Relaxed crystal structures

Mg24NiB8N24 (P3m1), no spin, relaxed in r2SCAN:
{"group": "P3m1", "cell": {"a": 7.129, "c": 16.011}, "sites": [["Mg", "1a", 0, 0, 0.253], ["Mg", "3d", 0.512, 0.488, 0.2311], ["Mg", "1a", 0, 0, 0.7492], ["Mg", "3d", 0.5001, 0.4999, 0.7349], ["Mg", "1c", "2/3", "1/3", 0.1061], ["Mg", "3d", 0.1644, 0.8356, 0.111], ["Mg", "1c", "2/3", "1/3", 0.3706], ["Mg", "3d", 0.1767, 0.8233, 0.3679], ["Mg", "1b", "1/3", "2/3", 0.6133], ["Mg", "3d", 0.838, 0.162, 0.6127], ["Mg", "1b", "1/3", "2/3", 0.8664], ["Mg", "3d", 0.8302, 0.1698, 0.8667], ["B", "1a", 0, 0, -0.0157], ["B", "3d", 0.5006, 0.4994, -0.0085], ["B", "1a", 0, 0, 0.4801], ["B", "3d", 0.5023, 0.4977, 0.4957], ["N", "1c", "2/3", "1/3", 0.2386], ["N", "3d", 0.1678, 0.8322, 0.2388], ["N", "1b", "1/3", "2/3", 0.7401], ["N", "3d", 0.8339, 0.1661, 0.7399], ["N", "1a", 0, 0, 0.0682], ["N", "3d", 0.5015, 0.4985, 0.0755], ["N", "1a", 0, 0, 0.3963], ["N", "3d", 0.5037, 0.4963, 0.4122], ["N", "1a", 0, 0, 0.5642], ["N", "3d", 0.5, 0.5, 0.5794], ["N", "1a", 0, 0, 0.9007], ["N", "3d", 0.5, 0.5, 0.9081], ["Ni", "1b", "1/3", "2/3", 0.2497]]}
